Relaxed structures from a DFT study of the etch step Br2(g) → Br (on 1 O) + Br (on 1 Ti) (Br2 breaking its Br-Br bond) on bare rutile TiO2(110)

They can include metastable forms and reference structures, such as a clean host or a free molecule. Learned potentials proposed many of the starting structures, and made any amorphous part.

A slab (Br2H12O78Ti36), relaxed in r2SCAN+rVV10 with the first 54 atoms held:
128
Lattice="10.9719 0 0 3.3121 10.4601 0 0 0 25" pbc="T T F"
H 0.693 0.504 6
H 3.074 2.247 6
H 5.455 3.991 6
H 7.835 5.734 6
H 10.216 7.477 6
H 12.597 9.221 6
H 6.201 1.511 6.433
O 2.484 1.582 6.391
O 4.865 3.325 6.391
H 8.581 3.255 6.433
H 10.962 4.998 6.433
O 7.245 5.068 6.391
H 2.371 6.741 6.433
O 9.626 6.812 6.391
H 4.751 8.485 6.433
O 12.007 8.555 6.391
H 7.132 10.228 6.433
O 3.415 10.299 6.391
O 6.676 0.872 7.001
O 9.057 2.615 7.001
O 11.438 4.358 7.001
O 2.846 6.102 7.001
O 5.227 7.845 7.001
O 7.608 9.588 7.001
Ti 0 0 8.27
Ti 5.486 0 8.27
O 9.032 0.152 8.27
O 4.321 1.591 8.27
Ti 2.381 1.743 8.27
Ti 7.867 1.743 8.27
O 11.413 1.895 8.27
O 6.701 3.335 8.27
Ti 4.761 3.487 8.27
Ti 10.247 3.487 8.27
O 2.821 3.639 8.27
O 9.082 5.078 8.27
Ti 1.656 5.23 8.27
Ti 7.142 5.23 8.27
O 5.202 5.382 8.27
O 11.463 6.821 8.27
Ti 4.037 6.973 8.27
Ti 9.523 6.973 8.27
O 7.583 7.125 8.27
O 2.871 8.565 8.27
Ti 6.417 8.717 8.27
Ti 11.903 8.717 8.27
O 9.963 8.869 8.27
O 5.252 10.308 8.27
O 6.676 0.872 9.538
O 9.057 2.615 9.538
O 11.438 4.358 9.538
O 2.846 6.102 9.538
O 5.227 7.845 9.538
O 7.608 9.588 9.538
O 2.398 1.728 10.305
O 4.782 3.475 10.306
O 7.162 5.218 10.305
O 9.546 6.964 10.305
O 11.93 8.708 10.312
O 3.327 10.443 10.312
Ti 1.225 0.822 11.471
Ti 3.607 2.573 11.459
O 2.432 4.177 11.549
Ti 5.997 4.314 11.467
Ti 8.381 6.062 11.459
O 7.196 7.667 11.548
Ti 10.763 7.815 11.471
Ti 13.139 9.544 11.494
O 8.642 0.694 11.561
O 4.738 1.029 11.559
O 11.024 2.437 11.552
O 7.12 2.775 11.561
O 9.503 4.518 11.559
O 4.814 5.923 11.55
O 11.883 6.258 11.562
O 3.291 8.002 11.571
O 9.574 9.411 11.552
O 5.672 9.745 11.563
Ti 6.707 0.837 11.684
Ti 9.094 2.575 11.684
Ti 11.47 4.325 11.685
Ti 2.878 6.065 11.685
Ti 5.265 7.803 11.684
Ti 7.639 9.554 11.685
O 2.398 1.739 12.84
O 4.775 3.48 12.844
O 7.158 5.224 12.844
O 9.535 6.964 12.84
O 0.024 -0.001 12.852
O 11.909 8.702 12.852
O 6.684 0.861 13.527
O 9.077 2.611 13.527
O 11.459 4.34 13.531
O 2.87 6.07 13.528
O 5.261 7.82 13.528
O 7.629 9.571 13.531
Ti 2.4 1.734 14.631
Ti 4.777 3.476 14.636
Ti 7.16 5.218 14.636
Ti 9.537 6.96 14.631
Ti 11.92 8.707 14.667
Ti 3.33 10.447 14.667
O 9.072 0.107 14.9
O 2.866 8.583 14.894
O 4.312 1.621 14.964
Ti 7.879 1.734 15.003
O 11.47 1.851 14.966
O 6.689 3.362 14.961
Ti 10.263 3.474 15.013
O 2.872 3.587 14.972
O 9.067 5.103 14.963
Ti 1.671 5.215 15.014
O 5.25 5.328 14.97
O 11.441 6.839 14.958
Ti 4.055 6.955 15.004
O 7.627 7.069 14.972
Ti 6.435 8.702 15.013
O 9.999 8.809 14.965
O 5.253 10.341 14.957
Ti 8.811 10.447 15.013
O 6.703 0.851 16.075
O 9.077 2.59 16.075
O 11.453 4.346 16.082
O 2.858 6.102 16.075
O 5.232 7.842 16.075
O 7.624 9.577 16.081
Br 12.193 8.891 17.697
Br 14.031 10.256 17.698
